Relaxed structures: P21/m NbSe3(001) on Fddd Sc2Te3(001)

4 cells of NbSe3(001) on 3 of Sc2Te3(001), with [010] along [110]; the film is strained by +2.4% and +0.4% in the plane and −0.3% along its normal. The learned potential PET-MAD placed the film on the substrate, for up to three pairs of terminations. DFT then relaxed up to 6 Å on each side of the interface, with the rest of the substrate held and the rest of the film rigid, and the same atoms of each slab alone.

The interface (24 Nb, 48 Sc, 72 Se and 72 Te atoms), relaxed in r2SCAN+rVV10:
216
Lattice="7.1562 0 0 0.009 20.2377 0 0 0 51.84" pbc="T T F"
Te 2.53 1.778 6.772
Te 7.02 4.969 6.768
Te 4.918 8.524 6.772
Te 2.253 11.715 6.768
Te 0.15 15.27 6.772
Te 4.641 18.461 6.768
Sc 4.773 3.379 7.317
Sc 0.006 10.125 7.317
Sc 2.394 16.871 7.317
Sc 3.577 0.004 8.815
Sc 1.194 3.374 8.815
Sc 5.965 6.75 8.815
Sc 3.582 10.12 8.815
Sc 1.198 13.496 8.815
Sc 5.97 16.866 8.815
Te 6.024 1.582 9.022
Te 3.517 5.167 9.023
Te 1.256 8.328 9.022
Te 5.905 11.912 9.023
Te 3.644 15.074 9.022
Te 1.137 18.658 9.023
Te 2.397 1.708 10.939
Te 7.152 5.039 10.939
Te 4.786 8.453 10.939
Te 2.384 11.785 10.939
Te 0.018 15.199 10.939
Te 4.773 18.531 10.939
Sc 4.773 3.376 11.009
Sc 0.005 10.121 11.009
Sc 2.394 16.867 11.009
Te 5.963 1.687 13.017
Sc 1.194 3.373 13.045
Te 3.581 5.059 13.017
Te 1.196 8.433 13.017
Sc 3.583 10.119 13.045
Te 5.97 11.805 13.017
Te 3.584 15.179 13.017
Sc 5.971 16.865 13.045
Te 1.202 18.55 13.017
Sc 0 0 15.083
Te 2.404 1.661 15.074
Sc 4.772 3.373 15.064
Te 7.141 5.084 15.074
Sc 2.388 6.746 15.083
Te 4.792 8.407 15.074
Sc 0.005 10.119 15.064
Te 2.373 11.83 15.074
Sc 4.777 13.492 15.083
Te 0.025 15.153 15.074
Sc 2.393 16.865 15.064
Te 4.761 18.576 15.074
Te 5.965 1.685 17.131
Sc 1.194 3.373 17.103
Te 3.58 5.061 17.131
Te 1.197 8.431 17.131
Sc 3.583 10.119 17.103
Te 5.968 11.806 17.131
Te 3.585 15.177 17.131
Sc 5.971 16.865 17.103
Te 1.2 18.552 17.131
Sc 0 0 19.226
Te 2.386 1.688 19.198
Te 0.003 5.058 19.198
Sc 2.388 6.746 19.226
Te 4.774 8.434 19.198
Te 2.391 11.804 19.198
Sc 4.777 13.492 19.226
Te 0.006 15.179 19.198
Te 4.78 18.55 19.198
Sc 1.194 3.373 21.245
Sc 3.583 10.119 21.245
Sc 5.971 16.865 21.245
Sc 3.578 0 21.265
Te 5.947 1.712 21.255
Te 3.598 5.034 21.255
Sc 5.967 6.746 21.265
Te 1.179 8.457 21.255
Te 5.987 11.78 21.255
Sc 1.199 13.492 21.265
Te 3.567 15.203 21.255
Te 1.219 18.526 21.255
Sc 0 0 23.284
Te 2.387 1.686 23.312
Te 7.158 5.06 23.312
Sc 2.388 6.746 23.284
Te 4.776 8.432 23.312
Te 2.39 11.806 23.312
Sc 4.777 13.492 23.284
Te 0.008 15.177 23.312
Te 4.778 18.552 23.312
Te 5.983 11.804 25.297
Sc 1.205 13.498 25.333
Te 3.575 15.186 25.326
Te 1.221 18.564 25.338
Sc 3.582 0.005 25.353
Te 5.952 1.703 25.35
Te 3.568 5.064 25.445
Sc 5.948 6.728 25.396
Te 1.18 8.38 25.383
Te 2.437 11.724 27.33
Te 7.112 15.289 27.318
Sc 0 0 27.392
Te 2.356 1.738 27.422
Te 4.71 8.476 27.442
Sc 7.129 10.161 27.381
Sc 4.783 13.483 27.381
Sc 2.398 16.841 27.43
Te 4.812 18.497 27.398
Sc 4.786 3.33 27.493
Te 0.008 5.005 27.497
Sc 2.353 6.747 27.513
Sc 1.2 13.522 29.119
Sc 3.59 20.215 29.248
Sc 5.931 6.778 29.344
Te 1.068 8.475 29.419
Te 6.04 11.866 29.387
Te 3.587 15.146 29.387
Te 1.269 18.601 29.418
Te 5.897 1.58 29.463
Te 3.637 5.022 29.591
Se 1.701 13.397 31.721
Se 1.972 6.746 32.148
Se 5.632 6.706 32.092
Se 5.628 16.616 32.145
Se 1.898 16.707 32.223
Se 1.957 3.145 32.284
Se 5.642 3.222 32.282
Se 5.409 13.15 32.349
Se 3.767 19.476 32.272
Se 0.233 19.775 32.322
Se 3.793 9.596 32.369
Se 0.242 9.743 32.371
Nb 3.704 4.996 32.941
Nb 0.189 14.91 33.035
Nb 0.33 4.988 33.089
Nb 3.587 14.954 33.086
Nb 5.686 18.639 34.031
Nb 1.939 8.634 34.085
Nb 5.655 8.628 34.056
Nb 1.897 18.671 34.066
Se 3.801 0.354 34.332
Se 0.178 0.414 34.505
Se 3.797 10.534 34.493
Se 5.55 3.954 34.581
Se 0.203 10.606 34.559
Se 5.554 13.89 34.636
Se 2.057 3.882 34.705
Se 2.118 13.831 34.679
Se 3.787 6.902 34.889
Se 3.784 16.979 34.884
Se 0.233 6.87 34.985
Se 0.224 16.892 34.983
Se 1.995 8.775 36.797
Se 5.573 8.775 36.797
Se 2 18.894 36.797
Se 5.578 18.894 36.797
Se 1.997 5.224 37.21
Se 5.575 5.224 37.21
Se 2.002 15.343 37.21
Se 5.58 15.343 37.21
Se 0.208 2.408 37.347
Se 3.786 2.408 37.347
Se 0.212 12.527 37.347
Se 3.791 12.527 37.347
Nb 0.206 7.098 37.837
Nb 3.784 7.098 37.837
Nb 0.21 17.217 37.837
Nb 3.788 17.217 37.837
Nb 1.997 3.259 39.115
Nb 5.575 3.259 39.115
Nb 2.001 13.378 39.115
Nb 5.579 13.378 39.115
Se 0.207 1.327 39.566
Se 3.785 1.327 39.566
Se 1.996 7.929 39.597
Se 5.575 7.929 39.597
Se 0.212 11.445 39.566
Se 3.79 11.445 39.566
Se 2.001 18.048 39.597
Se 5.579 18.048 39.597
Se 0.207 5.066 39.875
Se 3.785 5.066 39.875
Se 0.211 15.185 39.875
Se 3.79 15.185 39.875
Se 2.001 3.221 41.831
Se 5.579 3.221 41.831
Se 2.006 13.34 41.831
Se 5.584 13.34 41.831
Se 0.208 0.267 42.009
Se 3.787 0.267 42.009
Se 0.213 10.386 42.009
Se 3.791 10.386 42.009
Se 1.998 6.955 42.243
Se 5.576 6.955 42.243
Se 2.003 17.074 42.243
Se 5.581 17.074 42.243
Nb 0.208 5.009 42.632
Nb 3.786 5.009 42.632
Nb 0.213 15.128 42.632
Nb 3.791 15.128 42.632
Nb 2.002 1.175 43.724
Nb 5.58 1.175 43.724
Nb 2.006 11.294 43.724
Nb 5.584 11.294 43.724
Se 1.999 5.843 44.398
Se 5.577 5.843 44.398
Se 2.003 15.961 44.398
Se 5.582 15.961 44.398
Se 0.209 3.016 44.507
Se 3.788 3.016 44.507
Se 0.214 13.135 44.507
Se 3.792 13.135 44.507
Se 0.21 10.056 45.102
Se 3.788 10.056 45.102
Se 0.214 20.175 45.102
Se 3.793 20.175 45.102

The strained slab of P21/m NbSe3(001) alone (24 Nb and 72 Se atoms), relaxed in r2SCAN+rVV10:
96
Lattice="7.1562 0 0 0.009 20.2377 0 0 0 28" pbc="T T F"
Se 1.982 13.987 6.933
Se 5.561 13.314 7.827
Se 1.975 6.728 7.869
Se 5.552 6.636 8.026
Se 5.561 16.698 8
Se 1.982 16.947 7.979
Se 5.552 3.296 8.143
Se 1.974 3.137 8.21
Se 0.18 9.58 8.208
Se 3.77 9.583 8.208
Se 0.18 19.711 8.22
Se 3.783 19.711 8.22
Nb 0.401 14.996 8.658
Nb 3.564 14.996 8.658
Nb 0.335 5.014 8.959
Nb 3.613 5.014 8.959
Nb 1.977 8.585 9.91
Nb 5.552 8.584 9.918
Nb 1.982 18.749 9.947
Nb 5.56 18.675 9.912
Se 5.561 13.889 10.123
Se 0.156 0.43 10.348
Se 3.79 0.43 10.348
Se 0.194 10.557 10.318
Se 3.756 10.559 10.318
Se 1.983 13.886 10.307
Se 5.553 3.926 10.476
Se 1.974 3.927 10.69
Se 0.221 16.948 10.737
Se 3.743 16.948 10.737
Se 0.191 6.883 10.837
Se 3.76 6.882 10.838
Se 1.976 8.762 12.641
Se 5.554 8.762 12.641
Se 1.98 18.881 12.641
Se 5.558 18.881 12.641
Se 1.977 5.211 13.055
Se 5.555 5.211 13.055
Se 1.982 15.33 13.055
Se 5.56 15.33 13.055
Se 0.188 2.395 13.192
Se 3.766 2.395 13.192
Se 0.193 12.514 13.192
Se 3.771 12.514 13.192
Nb 0.186 7.085 13.682
Nb 3.764 7.085 13.682
Nb 0.191 17.204 13.682
Nb 3.769 17.204 13.682
Nb 1.977 3.246 14.959
Nb 5.555 3.246 14.959
Nb 1.982 13.365 14.959
Nb 5.56 13.365 14.959
Se 0.188 1.314 15.41
Se 3.766 1.314 15.41
Se 1.977 7.916 15.442
Se 5.555 7.916 15.442
Se 0.192 11.433 15.41
Se 3.77 11.433 15.41
Se 1.981 18.035 15.442
Se 5.559 18.035 15.442
Se 0.187 5.053 15.72
Se 3.766 5.053 15.72
Se 0.192 15.172 15.72
Se 3.77 15.172 15.72
Se 1.982 3.208 17.675
Se 5.56 3.208 17.675
Se 1.986 13.327 17.675
Se 5.564 13.327 17.675
Se 0.189 0.254 17.854
Se 3.767 0.254 17.854
Se 0.193 10.373 17.854
Se 3.771 10.373 17.854
Se 1.979 6.942 18.087
Se 5.557 6.942 18.087
Se 1.983 17.061 18.087
Se 5.561 17.061 18.087
Nb 0.189 4.996 18.476
Nb 3.767 4.996 18.476
Nb 0.193 15.115 18.476
Nb 3.771 15.115 18.476
Nb 1.982 1.162 19.568
Nb 5.56 1.162 19.568
Nb 1.986 11.281 19.568
Nb 5.564 11.281 19.568
Se 1.979 5.83 20.242
Se 5.558 5.83 20.242
Se 1.984 15.949 20.242
Se 5.562 15.949 20.242
Se 0.19 3.003 20.352
Se 3.768 3.003 20.352
Se 0.194 13.122 20.352
Se 3.772 13.122 20.352
Se 0.19 10.043 20.947
Se 3.768 10.043 20.947
Se 0.195 20.162 20.947
Se 3.773 20.162 20.947

The interface (24 Nb, 48 Sc, 72 Se and 72 Te atoms), relaxed in r2SCAN+rVV10:
216
Lattice="7.1562 0 0 0.009 20.2377 0 0 0 51.2" pbc="T T F"
Te 2.53 1.778 6.698
Te 7.02 4.969 6.693
Te 4.918 8.524 6.698
Te 2.253 11.715 6.693
Te 0.15 15.27 6.698
Te 4.641 18.461 6.693
Sc 4.773 3.379 7.243
Sc 0.006 10.125 7.243
Sc 2.394 16.871 7.243
Sc 3.577 0.004 8.741
Sc 1.194 3.374 8.741
Sc 5.965 6.75 8.741
Sc 3.582 10.12 8.741
Sc 1.198 13.496 8.741
Sc 5.97 16.866 8.741
Te 6.024 1.582 8.948
Te 3.517 5.167 8.948
Te 1.256 8.328 8.948
Te 5.905 11.912 8.948
Te 3.644 15.074 8.948
Te 1.137 18.658 8.948
Te 2.397 1.708 10.864
Sc 4.773 3.376 10.934
Te 7.152 5.039 10.865
Te 4.786 8.453 10.864
Sc 0.005 10.121 10.934
Te 2.384 11.785 10.865
Te 0.018 15.199 10.864
Sc 2.394 16.867 10.934
Te 4.773 18.531 10.865
Te 5.963 1.687 12.942
Te 3.581 5.059 12.942
Te 1.196 8.433 12.942
Te 5.97 11.805 12.942
Te 3.584 15.179 12.942
Te 1.202 18.55 12.942
Sc 1.194 3.373 12.971
Sc 3.583 10.119 12.971
Sc 5.971 16.865 12.971
Sc 0 0 15.009
Te 2.404 1.661 15
Sc 4.772 3.373 14.99
Te 7.141 5.084 15
Sc 2.388 6.746 15.009
Te 4.792 8.407 15
Sc 0.005 10.119 14.99
Te 2.373 11.83 15
Sc 4.777 13.492 15.009
Te 0.025 15.153 15
Sc 2.393 16.865 14.99
Te 4.761 18.576 15
Sc 1.194 3.373 17.028
Sc 3.583 10.119 17.028
Sc 5.971 16.865 17.028
Te 5.965 1.685 17.057
Te 3.58 5.061 17.057
Te 1.197 8.431 17.057
Te 5.968 11.806 17.057
Te 3.585 15.177 17.057
Te 1.2 18.552 17.057
Te 2.386 1.688 19.124
Te 0.003 5.058 19.124
Te 4.774 8.434 19.124
Te 2.391 11.804 19.124
Te 0.006 15.179 19.124
Te 4.78 18.55 19.124
Sc 0 0 19.152
Sc 2.388 6.746 19.152
Sc 4.777 13.492 19.152
Sc 3.578 0 21.19
Te 5.947 1.712 21.181
Sc 1.194 3.373 21.171
Te 3.598 5.034 21.181
Sc 5.967 6.746 21.19
Te 1.179 8.457 21.181
Sc 3.583 10.119 21.171
Te 5.987 11.78 21.181
Sc 1.199 13.492 21.19
Te 3.567 15.203 21.181
Sc 5.971 16.865 21.171
Te 1.219 18.526 21.181
Sc 0 0 23.21
Te 2.387 1.686 23.238
Te 7.158 5.06 23.238
Sc 2.388 6.746 23.21
Te 4.776 8.432 23.238
Te 2.39 11.806 23.238
Sc 4.777 13.492 23.21
Te 0.008 15.177 23.238
Te 4.778 18.552 23.238
Te 3.557 5.036 25.226
Te 1.16 8.406 25.245
Te 1.248 18.497 25.206
Te 5.956 1.666 25.34
Sc 5.945 6.734 25.267
Te 5.968 11.811 25.277
Sc 1.185 13.479 25.341
Te 3.572 15.165 25.266
Sc 3.601 20.223 25.335
Te 2.328 1.738 27.344
Sc 4.687 3.473 27.307
Sc 2.348 6.725 27.304
Te 4.691 8.466 27.286
Sc 7.151 10.098 27.328
Sc 2.393 16.807 27.33
Sc 0.096 20.105 27.256
Te 7.127 4.997 27.36
Te 2.396 11.709 27.361
Sc 4.759 13.499 27.357
Te 0.019 15.115 27.491
Te 4.748 18.616 27.517
Te 5.928 1.599 29.235
Sc 5.849 6.757 29.177
Te 3.567 5.101 29.344
Te 1.07 8.317 29.32
Te 5.881 11.681 29.279
Te 3.512 15.178 29.323
Te 1.193 18.508 29.314
Sc 1.246 13.299 29.434
Sc 3.369 0.102 29.452
Se 3.044 2.275 31.253
Se 6.711 2.715 31.581
Se 3.203 12.792 31.578
Se 7.072 13.155 31.901
Se 3.312 9.621 32.115
Se 3.232 19.55 32.126
Se 6.777 19.631 32.147
Se 1.528 6.739 32.223
Se 5.171 6.808 32.181
Se 6.903 9.68 32.169
Se 1.451 16.745 32.24
Se 5.061 16.76 32.239
Nb 4.925 1.192 32.824
Nb 5.084 11.45 32.845
Nb 1.379 1.168 32.872
Nb 1.525 11.453 32.993
Nb 3.349 7.583 33.968
Nb 6.886 7.598 34.003
Nb 3.274 17.592 34
Nb 6.829 17.629 34.01
Se 1.536 5.666 34.397
Se 1.473 15.694 34.444
Se 3.224 2.153 34.5
Se 6.772 2.26 34.452
Se 5.117 5.631 34.539
Se 5.069 15.682 34.472
Se 3.361 12.329 34.633
Se 6.83 12.317 34.678
Se 1.537 9.373 34.831
Se 5.098 9.399 34.805
Se 1.477 19.435 34.801
Se 5.046 19.446 34.799
Se 3.281 7.529 36.774
Se 6.859 7.529 36.774
Se 3.285 17.648 36.774
Se 6.863 17.648 36.774
Se 3.273 1.155 37.075
Se 6.851 1.155 37.075
Se 1.491 4.66 37.056
Se 5.069 4.66 37.056
Se 3.277 11.274 37.075
Se 6.855 11.274 37.075
Se 1.495 14.779 37.056
Se 5.073 14.779 37.056
Nb 1.489 9.339 37.531
Nb 5.067 9.339 37.531
Nb 1.494 19.458 37.531
Nb 5.072 19.458 37.531
Nb 3.28 5.497 38.811
Nb 6.858 5.497 38.811
Nb 3.285 15.616 38.811
Nb 6.863 15.616 38.811
Se 3.277 0.067 39.298
Se 6.855 0.067 39.298
Se 3.282 10.186 39.298
Se 6.86 10.186 39.298
Se 1.491 7.369 39.438
Se 5.069 7.369 39.438
Se 1.495 17.487 39.438
Se 5.074 17.487 39.438
Se 1.491 3.812 39.847
Se 5.069 3.812 39.847
Se 1.496 13.931 39.847
Se 5.074 13.931 39.847
Se 3.282 5.689 41.671
Se 6.86 5.689 41.671
Se 3.287 15.808 41.671
Se 6.865 15.808 41.671
Se 1.491 8.652 41.901
Se 5.069 8.652 41.901
Se 1.495 18.771 41.901
Se 5.073 18.771 41.901
Se 3.28 2.031 42.147
Se 6.858 2.031 42.147
Se 3.284 12.15 42.147
Se 6.862 12.15 42.147
Nb 1.492 3.979 42.564
Nb 5.07 3.979 42.564
Nb 1.496 14.098 42.564
Nb 5.074 14.098 42.564
Nb 3.276 7.561 43.526
Nb 6.854 7.561 43.526
Nb 3.28 17.68 43.526
Nb 6.859 17.68 43.526
Se 3.281 2.978 44.275
Se 6.859 2.978 44.275
Se 1.484 9.32 44.328
Se 5.063 9.32 44.328
Se 3.285 13.097 44.275
Se 6.864 13.097 44.275
Se 1.489 19.439 44.328
Se 5.067 19.439 44.328
Se 1.49 5.908 44.533
Se 5.068 5.908 44.533
Se 1.495 16.027 44.533
Se 5.073 16.027 44.533

The strained slab of P21/m NbSe3(001) alone (24 Nb and 72 Se atoms), relaxed in r2SCAN+rVV10:
96
Lattice="7.1562 0 0 0.009 20.2377 0 0 0 26.88" pbc="T T F"
Se 3.236 2.551 6.928
Se 6.814 2.551 6.925
Se 3.241 12.668 6.925
Se 6.819 12.669 6.928
Se 3.241 9.539 7.51
Se 6.819 9.541 7.511
Se 3.246 19.661 7.511
Se 6.824 19.66 7.509
Se 1.453 6.733 7.634
Se 5.032 6.733 7.634
Se 1.458 16.854 7.634
Se 5.035 16.854 7.634
Nb 1.445 1.268 8.277
Nb 5.027 1.268 8.277
Nb 1.453 11.386 8.277
Nb 5.028 11.386 8.277
Nb 3.242 7.547 9.4
Nb 6.82 7.547 9.4
Nb 3.247 17.667 9.4
Nb 6.825 17.667 9.4
Se 1.453 5.61 9.82
Se 5.031 5.61 9.82
Se 1.458 15.73 9.82
Se 5.035 15.73 9.82
Se 3.236 2.164 10.01
Se 6.814 2.165 10.01
Se 3.24 12.283 10.01
Se 6.818 12.282 10.009
Se 1.453 9.354 10.211
Se 5.03 9.354 10.211
Se 1.457 19.474 10.211
Se 5.035 19.474 10.211
Se 3.243 7.514 12.166
Se 6.821 7.514 12.166
Se 3.247 17.633 12.166
Se 6.825 17.633 12.166
Se 1.453 4.645 12.448
Se 5.031 4.645 12.448
Se 1.457 14.764 12.448
Se 5.035 14.764 12.448
Se 3.235 1.14 12.468
Se 6.813 1.14 12.468
Se 3.239 11.259 12.468
Se 6.817 11.259 12.468
Nb 1.451 9.324 12.923
Nb 5.029 9.324 12.923
Nb 1.456 19.443 12.923
Nb 5.034 19.443 12.923
Nb 3.242 5.482 14.204
Nb 6.82 5.482 14.204
Nb 3.247 15.601 14.204
Nb 6.825 15.601 14.204
Se 3.239 0.052 14.69
Se 6.817 0.052 14.69
Se 3.244 10.171 14.69
Se 6.822 10.171 14.69
Se 1.453 7.354 14.83
Se 5.031 7.354 14.83
Se 1.458 17.473 14.83
Se 5.036 17.473 14.83
Se 1.453 3.797 15.239
Se 5.031 3.797 15.239
Se 1.458 13.916 15.239
Se 5.036 13.916 15.239
Se 3.244 5.674 17.064
Se 6.822 5.674 17.064
Se 3.249 15.793 17.064
Se 6.827 15.793 17.064
Se 1.453 8.637 17.293
Se 5.031 8.637 17.293
Se 1.457 18.756 17.293
Se 5.035 18.756 17.293
Se 3.242 2.016 17.54
Se 6.82 2.016 17.54
Se 3.246 12.135 17.54
Se 6.824 12.135 17.54
Nb 1.454 3.964 17.956
Nb 5.032 3.964 17.956
Nb 1.458 14.083 17.956
Nb 5.036 14.083 17.956
Nb 3.238 7.546 18.918
Nb 6.816 7.546 18.918
Nb 3.243 17.665 18.918
Nb 6.821 17.665 18.918
Se 3.243 2.963 19.667
Se 6.821 2.963 19.667
Se 1.446 9.305 19.72
Se 5.025 9.305 19.72
Se 3.247 13.082 19.667
Se 6.826 13.082 19.667
Se 1.451 19.424 19.72
Se 5.029 19.424 19.72
Se 1.452 5.893 19.925
Se 5.03 5.893 19.925
Se 1.457 16.012 19.925
Se 5.035 16.012 19.925
